Relaxed structures from a DFT study of the bcc Mo(110) / 2 atomic planes of rock-salt TiN(001) / bcc Mo(110) junction

They can include metastable forms and reference structures, such as a clean host or a free molecule. Learned potentials proposed many of the starting structures, and made any amorphous part.

The stack (Mo68N10Ti10), relaxed in r2SCAN under constraints:
88
Lattice="4.344 0 0 -2.172 10.8041 0 0 0 38" pbc="T T F"
Mo 2.172 0.065 6.5
Mo 0 1.609 6.5
Mo 2.172 3.152 6.5
Mo 0 4.695 6.5
Mo 2.172 6.239 6.5
Mo 0 7.782 6.5
Mo 2.172 9.326 6.5
Mo 0 0.065 8.774
Mo 2.172 1.609 8.774
Mo 0 3.152 8.774
Mo 2.172 4.695 8.774
Mo 0 6.239 8.774
Mo 2.172 7.782 8.774
Mo 0 9.326 8.774
Mo 2.172 0.061 11.002
Mo 0 1.625 10.998
Mo 2.172 9.31 11.01
Mo 2.172 3.161 11.058
Mo 0.001 4.71 11.087
Mo 2.171 6.231 11.087
Mo 0 7.774 11.075
Mo 0 0.053 13.161
Mo 2.171 1.611 13.258
Mo 0 3.167 13.312
Mo 2.172 7.766 13.349
Mo 0.001 9.318 13.286
Mo 2.172 4.696 13.411
Mo -0.001 6.248 13.405
Mo 0.002 1.322 15.337
Mo 2.17 9.564 15.415
Mo 2.173 2.891 15.572
Mo 0.001 4.671 15.704
Mo 2.172 6.3 15.718
Mo -0.001 8.033 15.663
N 0 0.048 17.288
Ti 2.172 0.059 17.329
N 2.173 2.327 17.6
Ti 0 2.386 17.631
N -0.001 8.559 17.713
N 0 4.448 17.828
Ti 2.172 8.494 17.783
Ti 2.172 4.462 17.897
N 2.171 6.492 18.006
Ti 0 6.48 18.051
Ti 0 0.102 19.439
N 2.172 0.09 19.483
Ti 2.172 2.119 19.593
N -0.001 2.134 19.662
Ti 0 8.892 19.707
N 2.173 8.826 19.777
Ti -0.001 4.195 19.859
N 2.171 4.255 19.89
N 0 6.534 20.202
Ti 2.172 6.525 20.16
Mo 2.172 0.282 21.772
Mo -0.001 1.911 21.786
Mo 2.172 9.353 21.827
Mo 2.171 3.69 21.918
Mo 0.002 7.822 22.075
Mo -0.002 5.26 22.153
Mo 0.001 0.334 24.084
Mo 2.171 1.886 24.079
Mo -0.001 9.62 24.141
Mo 0 3.415 24.178
Mo 2.172 4.971 24.232
Mo 2.171 8.068 24.203
Mo 0 6.529 24.329
Mo 2.172 0.351 26.403
Mo -0.001 1.872 26.403
Mo 2.172 3.421 26.431
Mo 2.172 9.612 26.414
Mo 0 4.957 26.492
Mo 2.172 6.521 26.488
Mo 0 8.076 26.48
Mo 0 0.343 28.716
Mo 2.172 1.886 28.716
Mo 0 3.43 28.716
Mo 2.172 4.973 28.716
Mo 0 6.517 28.716
Mo 2.172 8.06 28.716
Mo 0 9.604 28.716
Mo 2.172 0.343 30.99
Mo 0 1.886 30.99
Mo 2.172 3.43 30.99
Mo 0 4.973 30.99
Mo 2.172 6.517 30.99
Mo 0 8.06 30.99
Mo 2.172 9.604 30.99

The stack (Mo67N10Ti10), relaxed in r2SCAN under constraints:
87
Lattice="4.344 0 0 -2.172 10.8041 0 0 0 38" pbc="T T F"
Mo 2.172 0 6.5
Mo 0 1.543 6.5
Mo 2.172 3.087 6.5
Mo 0 4.63 6.5
Mo 2.172 6.174 6.5
Mo 0 7.717 6.5
Mo 2.172 9.261 6.5
Mo 0 0 8.774
Mo 2.172 1.543 8.774
Mo 0 3.087 8.774
Mo 2.172 4.63 8.774
Mo 0 6.174 8.774
Mo 2.172 7.717 8.774
Mo 0 9.261 8.774
Mo 0 1.55 11.012
Mo 2.173 3.095 11.033
Mo 2.172 9.253 11.033
Mo 0 10.798 11.012
Mo 0 4.635 11.067
Mo 2.172 6.174 11.068
Mo 0 7.713 11.067
Mo 0 0.003 13.239
Mo 2.172 1.541 13.239
Mo 0 3.047 13.311
Mo 2.172 4.635 13.337
Mo 2.172 7.713 13.336
Mo 0 9.301 13.311
Mo 0 6.174 13.357
Mo 2.174 2.796 15.434
Mo 2.17 9.552 15.434
Mo 0 4.445 15.588
Mo 2.172 6.174 15.636
Mo 0 7.904 15.588
Ti 0 1.912 17.34
N 2.172 1.881 17.293
Ti 0 10.437 17.34
N 2.172 10.468 17.292
N 0 4.102 17.655
Ti 2.172 4.154 17.696
N 0 8.247 17.655
Ti 2.172 8.196 17.695
Ti 0 6.175 17.923
N 2.172 6.175 17.883
N -0.001 1.794 19.412
Ti 2.172 1.789 19.373
N 0.001 10.555 19.412
Ti 2.172 10.56 19.373
Ti -0.001 3.818 19.64
Ti 0.001 8.531 19.64
N 2.171 3.883 19.693
N 2.173 8.465 19.693
Ti 2.172 6.177 20.028
N 0 6.175 20.064
Mo 0 1.587 21.618
Mo 0 10.762 21.618
Mo 2.171 3.341 21.725
Mo 2.173 9.009 21.726
Mo -0.001 4.892 21.972
Mo 0.001 7.458 21.972
Mo 2.171 1.548 23.926
Mo -2.171 10.802 23.927
Mo 0 3.069 24.009
Mo 0 9.28 24.009
Mo 2.173 4.623 24.069
Mo 2.171 7.726 24.069
Mo 0 6.175 24.18
Mo 2.173 0.012 26.251
Mo -0.001 1.533 26.251
Mo 2.172 3.078 26.273
Mo 0 4.614 26.337
Mo 2.172 6.175 26.337
Mo 0 7.735 26.337
Mo 2.172 9.271 26.273
Mo 0 0.001 28.566
Mo 2.172 1.545 28.566
Mo 0 3.088 28.566
Mo 2.172 4.631 28.566
Mo 0 6.175 28.566
Mo 2.172 7.718 28.566
Mo 0 9.262 28.566
Mo 2.172 0.001 30.84
Mo 0 1.545 30.84
Mo 2.172 3.088 30.84
Mo 0 4.631 30.84
Mo 2.172 6.175 30.84
Mo 0 7.718 30.84
Mo 2.172 9.262 30.84

The stack (Mo67N10Ti10), relaxed in r2SCAN under constraints:
87
Lattice="4.344 0 0 -2.172 10.8041 0 0 0 38" pbc="T T F"
Mo 2.172 0 6.5
Mo 0 1.543 6.5
Mo 2.172 3.087 6.5
Mo 0 4.63 6.5
Mo 2.172 6.174 6.5
Mo 0 7.717 6.5
Mo 2.172 9.261 6.5
Mo 0 0 8.774
Mo 2.172 1.543 8.774
Mo 0 3.087 8.774
Mo 2.172 4.63 8.774
Mo 0 6.174 8.774
Mo 2.172 7.717 8.774
Mo 0 9.261 8.774
Mo 2.172 3.07 11.002
Mo 0 4.63 11.002
Mo 2.172 6.191 11.002
Mo 0 1.534 11.066
Mo 0 7.727 11.066
Mo 2.173 9.272 11.088
Mo -0.001 10.793 11.088
Mo 2.172 4.631 13.158
Mo 2.172 1.525 13.329
Mo 0.001 3.079 13.269
Mo -0.001 6.182 13.269
Mo 2.171 7.736 13.329
Mo -0.001 0.003 13.412
Mo 0.001 9.258 13.412
Mo 2.171 3.348 15.366
Mo 2.173 5.913 15.366
Mo -0.001 1.797 15.612
Mo 0.001 7.464 15.612
Mo 2.172 0.043 15.72
Mo 2.172 9.218 15.72
Ti 0 4.629 17.31
N 2.172 4.631 17.273
N -0.001 2.34 17.645
N 0.001 6.922 17.645
Ti 2.171 2.274 17.698
Ti 2.173 6.987 17.698
N 2.171 0.25 17.926
N 2.173 9.011 17.925
Ti 0 0.245 17.964
Ti 0 9.016 17.964
Ti 2.172 4.631 19.415
N 0 4.631 19.454
Ti 0 2.61 19.642
Ti 0 6.651 19.642
N 2.172 2.558 19.683
N 2.172 6.703 19.682
N 0 0.338 20.045
Ti 2.172 0.368 19.998
N 0 8.924 20.045
Ti 2.172 8.893 19.997
Mo 2.172 2.901 21.75
Mo 0 4.631 21.701
Mo 2.172 6.36 21.749
Mo 0.002 1.253 21.904
Mo -0.002 8.009 21.904
Mo 2.172 1.504 24.027
Mo 0 3.092 24.002
Mo 2.172 4.631 23.982
Mo 0 6.17 24.002
Mo 2.172 7.758 24.027
Mo 0 9.263 24.099
Mo -2.172 10.803 24.1
Mo 2.172 0.007 26.327
Mo 0.001 1.552 26.306
Mo 2.172 3.092 26.272
Mo 0 4.631 26.271
Mo 2.172 6.17 26.272
Mo -0.001 7.71 26.306
Mo 2.172 9.255 26.327
Mo 0 0.001 28.566
Mo 2.172 1.544 28.566
Mo 0 3.087 28.566
Mo 2.172 4.631 28.566
Mo 0 6.174 28.566
Mo 2.172 7.718 28.566
Mo 0 9.261 28.566
Mo 2.172 0.001 30.84
Mo 0 1.544 30.84
Mo 2.172 3.087 30.84
Mo 0 4.631 30.84
Mo 2.172 6.174 30.84
Mo 0 7.718 30.84
Mo 2.172 9.261 30.84

The stack (Mo69N10Ti10), relaxed in r2SCAN under constraints:
89
Lattice="4.344 0 0 -2.172 10.8041 0 0 0 38" pbc="T T F"
Mo 2.172 0 6.5
Mo 0 1.543 6.5
Mo 2.172 3.087 6.5
Mo 0 4.63 6.5
Mo 2.172 6.174 6.5
Mo 0 7.717 6.5
Mo 2.172 9.261 6.5
Mo 0 0 8.774
Mo 2.172 1.543 8.774
Mo 0 3.087 8.774
Mo 2.172 4.63 8.774
Mo 0 6.174 8.774
Mo 2.172 7.717 8.774
Mo 0 9.261 8.774
Mo 0 1.557 10.981
Mo 2.172 3.12 11.046
Mo 2.172 9.227 11.046
Mo 0 10.79 10.981
Mo 0 4.656 11.09
Mo 2.172 6.174 11.114
Mo 0 7.692 11.09
Mo 2.171 1.579 13.148
Mo 2.173 10.769 13.147
Mo 0 3.134 13.302
Mo 0 9.213 13.301
Mo 2.171 4.651 13.459
Mo 0 6.174 13.482
Mo 2.173 7.696 13.458
Mo 2.172 0.039 15.223
Mo 0 1.505 15.224
Mo 2.172 2.886 15.663
Mo 2.172 9.462 15.662
Mo 0 4.532 15.832
Mo 2.172 6.174 15.833
Mo 0 7.817 15.831
Ti 0 2.121 17.748
N 2.172 2.074 17.72
Ti 0 10.229 17.747
N 2.172 10.277 17.719
N 0 4.142 17.979
N 0 8.208 17.979
Ti 2.171 4.193 18.063
Ti 2.173 8.157 18.062
Ti 0 6.175 18.223
N 2.172 6.175 18.212
Ti 2.172 1.798 19.71
Ti 2.172 10.552 19.71
N 0 1.801 19.816
N 0 10.549 19.816
Ti -0.001 3.855 20.029
Ti 0.001 8.496 20.029
N 2.171 3.908 20.063
N 2.173 8.443 20.063
N 0 6.175 20.423
Ti 2.172 6.175 20.403
Mo 0 1.595 21.993
Mo 0 10.755 21.993
Mo 2.172 3.344 22.101
Mo 2.172 9.007 22.1
Mo -0.001 4.897 22.347
Mo 0.001 7.454 22.347
Mo 2.172 1.548 24.302
Mo -2.172 10.803 24.302
Mo 0.001 3.07 24.387
Mo 2.173 4.625 24.445
Mo 2.171 7.726 24.445
Mo -0.001 9.281 24.386
Mo 0 6.175 24.558
Mo 2.173 0.013 26.626
Mo -0.001 1.534 26.626
Mo 2.172 3.079 26.648
Mo 2.172 9.272 26.648
Mo 0 4.615 26.711
Mo 2.172 6.175 26.714
Mo 0 7.735 26.711
Mo 0 0.002 28.941
Mo 2.172 1.545 28.941
Mo 0 3.088 28.941
Mo 2.172 4.632 28.941
Mo 0 6.175 28.941
Mo 2.172 7.719 28.941
Mo 0 9.262 28.941
Mo 2.172 0.002 31.215
Mo 0 1.545 31.215
Mo 2.172 3.088 31.215
Mo 0 4.632 31.215
Mo 2.172 6.175 31.215
Mo 0 7.719 31.215
Mo 2.172 9.262 31.215

The stack (Mo66N10Ti10), relaxed in r2SCAN under constraints:
86
Lattice="4.344 0 0 -2.172 10.8041 0 0 0 38" pbc="T T F"
Mo 2.173 0.024 6.5
Mo 0.001 1.568 6.5
Mo 2.173 3.111 6.5
Mo 0.001 4.655 6.5
Mo 2.173 6.198 6.5
Mo 0.001 7.742 6.5
Mo 2.173 9.285 6.5
Mo 0.001 0.024 8.774
Mo 2.173 1.568 8.774
Mo 0.001 3.111 8.774
Mo 2.173 4.655 8.774
Mo 0.001 6.198 8.774
Mo 2.173 7.742 8.774
Mo 0.001 9.285 8.774
Mo 0 4.646 11.024
Mo 2.173 6.196 11.006
Mo 0.001 7.749 11.013
Mo 2.174 9.292 11.047
Mo 2.173 0.027 11.076
Mo 0.001 1.565 11.075
Mo 2.173 3.105 11.063
Mo 0 6.204 13.21
Mo 0.001 3.111 13.328
Mo 2.173 4.693 13.294
Mo 2.173 7.737 13.266
Mo 0 9.239 13.331
Mo 0.001 0.022 13.353
Mo 2.173 1.563 13.372
Mo -0.003 5.003 15.407
Mo 2.176 9.017 15.476
Mo 0.001 1.565 15.642
Mo 2.173 3.328 15.556
Mo 0 10.62 15.618
N 0.001 5.911 17.287
Ti 2.172 5.886 17.349
N 2.173 8.139 17.358
Ti 0.001 8.182 17.437
Ti 0.001 3.638 17.627
N 2.172 3.682 17.611
N 0 1.59 17.82
Ti 2.173 1.592 17.85
N 0.001 10.318 17.763
Ti 2.172 10.342 17.774
Ti 0 5.948 19.375
N 2.173 5.951 19.404
N 0 8.027 19.462
Ti 2.173 8.002 19.451
N 0.001 3.859 19.614
Ti 2.173 3.902 19.598
Ti 0 10.162 19.788
N 2.173 1.63 19.937
Ti 0.001 1.654 19.875
N 2.172 10.206 19.867
Mo 2.173 5.975 21.582
Mo 0.001 7.725 21.607
Mo 0.001 4.212 21.668
Mo 2.17 9.327 21.748
Mo 2.176 2.537 21.817
Mo 0.001 2.846 23.93
Mo 2.173 4.428 23.896
Mo 0.001 5.977 23.852
Mo 2.173 7.518 23.871
Mo 0.001 9.105 23.893
Mo 2.173 1.335 24.013
Mo 2.172 10.607 23.958
Mo 2.173 5.975 26.148
Mo 0.001 7.513 26.147
Mo 0 1.343 26.217
Mo 2.173 2.894 26.199
Mo 0.001 4.435 26.16
Mo 2.172 9.052 26.176
Mo 0.001 10.595 26.21
Mo 2.173 1.341 28.448
Mo 0.001 2.885 28.448
Mo 2.173 4.428 28.448
Mo 0.001 5.972 28.448
Mo 2.173 7.515 28.448
Mo 0.001 9.059 28.448
Mo 2.173 10.602 28.448
Mo 0.001 1.341 30.722
Mo 2.173 2.885 30.722
Mo 0.001 4.428 30.722
Mo 2.173 5.972 30.722
Mo 0.001 7.515 30.722
Mo 2.173 9.059 30.722
Mo 0.001 10.602 30.722

The stack (Mo68N10Ti10), relaxed in r2SCAN under constraints:
88
Lattice="4.344 0 0 -2.172 10.8041 0 0 0 38" pbc="T T F"
Mo 2.172 0 6.5
Mo 0 1.543 6.5
Mo 2.172 3.087 6.5
Mo 0 4.63 6.5
Mo 2.172 6.174 6.5
Mo 0 7.717 6.5
Mo 2.172 9.261 6.5
Mo 0 0 8.774
Mo 2.172 1.543 8.774
Mo 0 3.087 8.774
Mo 2.172 4.63 8.774
Mo 0 6.174 8.774
Mo 2.172 7.717 8.774
Mo 0 9.261 8.774
Mo 0 4.611 11.002
Mo 2.172 6.174 11.006
Mo 0 7.736 11.002
Mo 2.173 0.01 11.092
Mo -0.001 1.534 11.092
Mo 2.172 3.078 11.064
Mo 2.172 9.27 11.065
Mo 0 6.174 13.154
Mo 0.001 3.069 13.319
Mo 2.173 4.633 13.28
Mo 2.171 7.714 13.28
Mo -0.001 9.278 13.319
Mo 2.171 1.559 13.418
Mo 2.173 10.789 13.418
Mo 0 4.884 15.377
Mo 0 7.463 15.377
Mo 2.173 3.409 15.629
Mo 2.171 8.939 15.63
Mo -0.001 1.62 15.706
Mo 0.001 10.727 15.706
Ti 2.172 6.173 17.045
N 0 6.174 17.177
N 0 1.85 17.812
Ti 2.171 1.835 17.849
Ti -0.001 4.014 17.825
N 2.172 4.031 17.787
Ti 0.001 8.334 17.825
N 2.172 8.317 17.787
N 0 10.498 17.812
Ti 2.173 10.513 17.849
Ti -0.001 1.835 19.837
Ti 0.001 10.513 19.837
N 2.172 1.85 19.874
N 0 4.031 19.898
Ti 2.171 4.014 19.861
N 0 8.317 19.899
Ti 2.173 8.334 19.861
N 2.172 10.498 19.874
N 2.172 6.174 20.509
Ti 0 6.173 20.641
Mo 2.171 1.62 21.98
Mo 2.173 10.727 21.98
Mo 0.001 3.409 22.056
Mo -0.001 8.939 22.056
Mo 2.172 4.884 22.309
Mo 2.172 7.463 22.309
Mo -0.001 1.559 24.268
Mo 0.001 10.789 24.268
Mo 2.173 3.069 24.367
Mo 0.001 4.633 24.406
Mo -0.001 7.714 24.406
Mo 2.171 9.278 24.367
Mo 2.172 6.174 24.532
Mo 0.001 0.01 26.594
Mo 2.171 1.534 26.594
Mo 0 3.078 26.621
Mo 0 9.27 26.621
Mo 2.172 4.611 26.684
Mo 0 6.174 26.68
Mo 2.172 7.736 26.684
Mo 2.172 0 28.912
Mo 0 1.544 28.912
Mo 2.172 3.087 28.912
Mo 0 4.63 28.912
Mo 2.172 6.174 28.912
Mo 0 7.717 28.912
Mo 2.172 9.261 28.912
Mo 0 0 31.186
Mo 2.172 1.544 31.186
Mo 0 3.087 31.186
Mo 2.172 4.63 31.186
Mo 0 6.174 31.186
Mo 2.172 7.717 31.186
Mo 0 9.261 31.186

The stack (Mo70N10Ti10), relaxed in r2SCAN under constraints:
90
Lattice="4.344 0 0 -2.172 10.8041 0 0 0 38" pbc="T T F"
Mo 2.172 0 6.5
Mo 0 1.543 6.5
Mo 2.172 3.087 6.5
Mo 0 4.63 6.5
Mo 2.172 6.174 6.5
Mo 0 7.717 6.5
Mo 2.172 9.261 6.5
Mo 0 0 8.774
Mo 2.172 1.543 8.774
Mo 0 3.087 8.774
Mo 2.172 4.63 8.774
Mo 0 6.174 8.774
Mo 2.172 7.717 8.774
Mo 0 9.261 8.774
Mo -0.001 1.551 10.976
Mo 2.172 3.118 11.034
Mo 0 10.786 10.985
Mo -0.001 4.656 11.081
Mo 2.172 6.178 11.116
Mo 0.001 7.691 11.094
Mo 2.172 9.222 11.055
Mo 2.171 1.564 13.14
Mo 2.173 10.758 13.155
Mo 0 3.14 13.259
Mo 0 9.219 13.345
Mo 2.171 4.649 13.428
Mo 0 6.182 13.492
Mo 2.173 7.699 13.468
Mo 0 1.5 15.175
Mo 2.172 0.05 15.287
Mo 2.172 2.885 15.583
Mo 2.172 9.463 15.727
Mo 0 4.487 15.788
Mo 0 7.813 15.844
Mo 2.172 6.153 15.85
N 2.171 1.927 17.715
Ti 0 1.965 17.708
Ti 0 10.174 17.816
N 2.172 10.214 17.789
N 0 4.021 17.913
Ti 2.171 4.062 17.958
N 0 8.142 18.04
N 2.172 6.09 18.095
Ti 2.172 8.113 18.145
Ti 0 6.087 18.177
N 0 1.741 19.833
Ti 2.172 1.745 19.753
Ti 2.172 10.525 19.793
N 0 10.494 19.897
Ti 0 3.766 19.966
N 2.172 3.808 20.013
N 2.172 8.423 20.149
Ti 0 8.464 20.123
N 0 5.895 20.212
Ti 2.171 5.858 20.215
Mo 2.172 0.032 22.091
Mo 0 1.69 22.083
Mo 2.171 3.357 22.14
Mo 2.172 9.19 22.213
Mo -0.001 4.966 22.335
Mo 2.172 6.35 22.747
Mo -0.001 7.805 22.657
Mo 2.172 1.668 24.441
Mo -0.002 0.15 24.467
Mo 0 3.201 24.501
Mo 0 9.436 24.594
Mo 2.172 4.711 24.665
Mo 0 6.284 24.79
Mo 2.171 7.894 24.778
Mo 2.171 0.158 26.839
Mo 0 1.672 26.816
Mo 2.172 3.194 26.851
Mo 0 4.731 26.897
Mo -0.001 7.867 26.949
Mo 2.172 9.431 26.879
Mo 2.172 6.298 26.956
Mo 0 0.133 29.159
Mo 2.172 1.676 29.159
Mo 0 3.219 29.159
Mo 2.172 4.763 29.159
Mo 0 6.306 29.159
Mo 2.172 7.85 29.159
Mo 0 9.393 29.159
Mo 2.172 0.133 31.433
Mo 0 1.676 31.433
Mo 2.172 3.219 31.433
Mo 0 4.763 31.433
Mo 2.172 6.306 31.433
Mo 0 7.85 31.433
Mo 2.172 9.393 31.433

One of the parted halves (Mo34N10Ti10), relaxed in r2SCAN with the first 14 atoms held:
54
Lattice="4.344 0 0 -2.172 10.8041 0 0 0 38" pbc="T T F"
Mo 2.172 0.065 6.5
Mo 0 1.609 6.5
Mo 2.172 3.152 6.5
Mo 0 4.695 6.5
Mo 2.172 6.239 6.5
Mo 0 7.782 6.5
Mo 2.172 9.326 6.5
Mo 0 0.065 8.774
Mo 2.172 1.609 8.774
Mo 0 3.152 8.774
Mo 2.172 4.695 8.774
Mo 0 6.239 8.774
Mo 2.172 7.782 8.774
Mo 0 9.326 8.774
Mo 2.172 0.067 10.995
Mo 0 1.623 11.005
Mo 2.172 9.314 11.005
Mo 2.173 3.163 11.07
Mo 0.001 4.705 11.085
Mo 2.171 6.232 11.085
Mo 0 7.774 11.07
Mo 0 0.068 13.157
Mo 2.172 1.615 13.28
Mo -0.001 3.167 13.337
Mo 2.174 7.773 13.337
Mo 0.001 9.325 13.279
Mo 2.174 4.693 13.406
Mo -0.001 6.246 13.405
Mo 0.003 1.328 15.389
Mo 2.17 9.612 15.389
Mo 2.173 2.899 15.607
Mo 0 8.043 15.607
Mo 0.003 4.648 15.698
Mo 2.171 6.296 15.698
N 0.001 0.069 17.354
Ti 2.173 0.069 17.368
N 2.174 2.318 17.704
Ti 0.002 2.357 17.69
N 0 8.626 17.704
Ti 2.172 8.589 17.69
Ti 2.174 4.441 17.845
Ti 0 6.503 17.844
N 0.002 4.433 17.86
N 2.172 6.513 17.861
Ti 0.001 0.07 19.419
N 2.173 0.07 19.527
Ti 2.174 2.165 19.616
Ti 0.001 8.78 19.616
N 0.001 2.168 19.77
Ti 0.002 4.363 19.8
Ti 2.172 6.585 19.8
N 2.173 8.777 19.771
N 2.173 4.372 19.929
N 0.002 6.573 19.93

One of the parted halves (Mo35), relaxed in r2SCAN with the first 14 atoms held:
35
Lattice="4.344 0 0 -2.172 10.8041 0 0 0 38" pbc="T T F"
Mo 0 0.343 28.716
Mo 2.172 1.886 28.716
Mo 0 3.43 28.716
Mo 2.172 4.973 28.716
Mo 0 6.517 28.716
Mo 2.172 8.06 28.716
Mo 0 9.604 28.716
Mo 2.172 0.343 30.99
Mo 0 1.886 30.99
Mo 2.172 3.43 30.99
Mo 0 4.973 30.99
Mo 2.172 6.517 30.99
Mo 0 8.06 30.99
Mo 2.172 9.604 30.99
Mo 2.173 0.347 21.985
Mo 0 1.89 21.984
Mo 2.173 3.433 21.985
Mo 0.001 4.977 21.984
Mo 2.173 6.52 21.985
Mo 0.001 8.064 21.984
Mo 2.173 9.607 21.984
Mo 0.001 0.345 24.174
Mo 2.173 1.888 24.174
Mo 0.001 3.432 24.174
Mo 2.172 4.975 24.173
Mo 0.001 6.518 24.173
Mo 2.173 8.062 24.174
Mo 0.001 9.605 24.174
Mo 2.172 0.344 26.446
Mo 0 1.888 26.446
Mo 2.172 3.431 26.446
Mo 0 4.975 26.446
Mo 2.172 6.518 26.446
Mo 0 8.061 26.446
Mo 2.172 9.605 26.446
